Relaxed surfaces of Ti4GeSi3 (P21/m)

Miller indices refer to the conventional cell with roughly a = 5.0 Å, b = 3.7 Å, c = 13.2 Å, beta = 90.0°. A slab's termination, or an adsorbate's site, needn't be the most stable one. Unless it was free, the lattice is the bulk crystal's, which may come from another functional.

A (014) slab with H added as an adsorbate (6 Ge, 1 H, 18 Si and 24 Ti atoms), relaxed in RPBE with the first 24 atoms held:
49
Lattice="5.0739 0 0 -0.0194 19.8729 0 0 0 20.4526" pbc="T T F"
Ge 4.298 2.793 5.925
Si 3.286 7.742 6.029
Si 4.275 12.754 6.031
Si 3.292 17.678 6.037
Ti 3.154 0.335 6.371
Ti 4.46 5.345 6.422
Ti 3.191 10.275 6.401
Ti 4.451 15.271 6.427
Ge 0.72 10.89 6.501
Si 0.716 0.961 6.624
Si 1.852 5.932 6.681
Si 1.844 15.884 6.689
Ti 1.855 3.312 6.847
Ti 0.649 8.257 6.793
Ti 1.855 13.283 6.828
Ti 0.668 18.216 6.837
Ge 4.343 0.066 8.587
Si 3.215 5.015 8.569
Si 4.365 10.004 8.571
Si 3.215 14.948 8.581
Ti 4.458 2.695 8.744
Ti 3.204 7.609 8.734
Ti 4.438 12.601 8.741
Ti 3.145 17.534 8.748
Ti 1.868 0.628 9.222
Ti 0.616 5.538 9.209
Ti 1.906 10.565 9.194
Ti 0.615 15.505 9.206
Si 1.86 3.221 9.382
Ge 0.728 8.165 9.365
Si 1.838 13.155 9.368
Si 0.696 18.101 9.381
Ti 3.216 4.923 11.106
Ti 4.383 9.883 11.117
Ti 3.254 14.77 11.124
Si 3.205 12.192 11.225
Ti 4.418 19.847 11.164
Si 3.23 2.306 11.267
Si 4.354 7.273 11.329
Ti 0.619 2.896 11.53
Ti 0.598 12.883 11.538
Ge 4.341 17.216 11.452
Ti 1.915 7.897 11.582
Ti 1.877 17.875 11.555
Si 1.794 0.512 11.932
Si 1.755 10.432 11.91
Si 0.92 15.426 11.864
Ge 0.773 5.444 12.031
H 4.692 14.312 12.419

A (014) slab with H added as an adsorbate (6 Ge, 1 H, 18 Si and 24 Ti atoms), relaxed in RPBE with the first 24 atoms held:
49
Lattice="5.0739 0 0 -0.0194 19.8729 0 0 0 20.4526" pbc="T T F"
Ge 4.298 2.793 5.925
Si 3.286 7.742 6.029
Si 4.275 12.754 6.031
Si 3.292 17.678 6.037
Ti 3.154 0.335 6.371
Ti 4.46 5.345 6.422
Ti 3.191 10.275 6.401
Ti 4.451 15.271 6.427
Ge 0.72 10.89 6.501
Si 0.716 0.961 6.624
Si 1.852 5.932 6.681
Si 1.844 15.884 6.689
Ti 1.855 3.312 6.847
Ti 0.649 8.257 6.793
Ti 1.855 13.283 6.828
Ti 0.668 18.216 6.837
Ge 4.343 0.066 8.587
Si 3.215 5.015 8.569
Si 4.365 10.004 8.571
Si 3.215 14.948 8.581
Ti 4.458 2.695 8.744
Ti 3.204 7.609 8.734
Ti 4.438 12.601 8.741
Ti 3.145 17.534 8.748
Ti 1.871 0.64 9.199
Ti 0.618 5.55 9.211
Ti 1.909 10.576 9.205
Ti 0.618 15.509 9.211
Si 1.839 3.23 9.371
Ge 0.733 8.173 9.366
Si 1.839 13.161 9.371
Si 0.701 18.108 9.372
Ti 3.227 4.93 11.106
Ti 4.388 9.887 11.118
Ti 3.204 14.826 11.126
Ti 4.495 0.018 11.193
Si 3.185 2.341 11.221
Si 4.37 7.268 11.326
Si 3.211 12.223 11.262
Ge 4.35 17.229 11.442
Ti 0.615 2.834 11.529
Ti 0.606 12.832 11.527
Ti 1.874 17.818 11.536
Ti 1.927 7.888 11.58
Si 1.882 0.466 11.897
Si 1.766 10.423 11.916
Si 0.783 15.35 11.916
Ge 0.778 5.417 12.029
H 4.584 1.533 12.326

A (014) slab with OH added as an adsorbate (6 Ge, 1 H, 1 O, 18 Si and 24 Ti atoms), relaxed in RPBE with the first 24 atoms held:
50
Lattice="5.0739 0 0 -0.0194 19.8729 0 0 0 20.4526" pbc="T T F"
Ge 4.298 2.793 5.925
Si 3.286 7.742 6.029
Si 4.275 12.754 6.031
Si 3.292 17.678 6.037
Ti 3.154 0.335 6.371
Ti 4.46 5.345 6.422
Ti 3.191 10.275 6.401
Ti 4.451 15.271 6.427
Ge 0.72 10.89 6.501
Si 0.716 0.961 6.624
Si 1.852 5.932 6.681
Si 1.844 15.884 6.689
Ti 1.855 3.312 6.847
Ti 0.649 8.257 6.793
Ti 1.855 13.283 6.828
Ti 0.668 18.216 6.837
Ge 4.343 0.066 8.587
Si 3.215 5.015 8.569
Si 4.365 10.004 8.571
Si 3.215 14.948 8.581
Ti 4.458 2.695 8.744
Ti 3.204 7.609 8.734
Ti 4.438 12.601 8.741
Ti 3.145 17.534 8.748
Ti 1.868 0.625 9.218
Ti 0.606 5.549 9.188
Ti 1.916 10.593 9.181
Ti 0.615 15.512 9.209
Si 1.853 3.217 9.374
Si 1.834 13.172 9.364
Si 0.689 18.106 9.381
Ge 0.76 8.193 9.46
Ti 3.186 4.911 11.095
Ti 4.372 9.928 11.126
Ti 3.192 14.844 11.123
Ti 4.398 19.855 11.159
Si 3.205 2.302 11.27
Si 4.324 7.279 11.291
Si 3.2 12.251 11.264
Ti 0.594 2.869 11.51
Ti 0.592 12.854 11.509
Ge 4.333 17.228 11.455
Ti 1.862 17.834 11.552
Si 1.782 0.488 11.924
Si 1.738 10.483 11.853
Si 0.773 15.365 11.924
Ge 0.693 5.396 11.981
Ti 1.904 7.874 12.019
O 2.065 7.801 13.832
H 2.228 7.153 14.53

A (014) slab (6 Ge, 18 Si and 24 Ti atoms), relaxed in RPBE with the first 24 atoms held:
48
Lattice="5.0739 0 0 -0.0194 19.8729 0 0 0 20.4526" pbc="T T F"
Ge 4.298 2.793 5.925
Si 3.286 7.742 6.029
Si 4.275 12.754 6.031
Si 3.292 17.678 6.037
Ti 3.154 0.335 6.371
Ti 4.46 5.345 6.422
Ti 3.191 10.275 6.401
Ti 4.451 15.271 6.427
Ge 0.72 10.89 6.501
Si 0.716 0.961 6.624
Si 1.852 5.932 6.681
Si 1.844 15.884 6.689
Ti 1.855 3.312 6.847
Ti 0.649 8.257 6.793
Ti 1.855 13.283 6.828
Ti 0.668 18.216 6.837
Ge 4.343 0.066 8.587
Si 3.215 5.015 8.569
Si 4.365 10.004 8.571
Si 3.215 14.948 8.581
Ti 4.458 2.695 8.744
Ti 3.204 7.609 8.734
Ti 4.438 12.601 8.741
Ti 3.145 17.534 8.748
Ti 1.869 0.623 9.221
Ti 0.619 5.538 9.209
Ti 1.906 10.574 9.206
Ti 0.617 15.506 9.212
Si 1.859 3.216 9.382
Ge 0.73 8.169 9.364
Si 1.838 13.16 9.372
Si 0.688 18.102 9.382
Ti 3.216 4.918 11.106
Ti 4.383 9.887 11.115
Ti 3.196 14.822 11.126
Ti 4.406 19.846 11.16
Si 3.222 2.298 11.272
Si 4.357 7.267 11.322
Si 3.205 12.221 11.264
Ti 0.615 2.885 11.531
Ti 0.599 12.83 11.524
Ge 4.335 17.214 11.452
Ti 1.915 7.896 11.579
Ti 1.863 17.826 11.552
Si 1.791 0.486 11.924
Si 1.757 10.428 11.918
Si 0.774 15.347 11.923
Ge 0.771 5.438 12.033
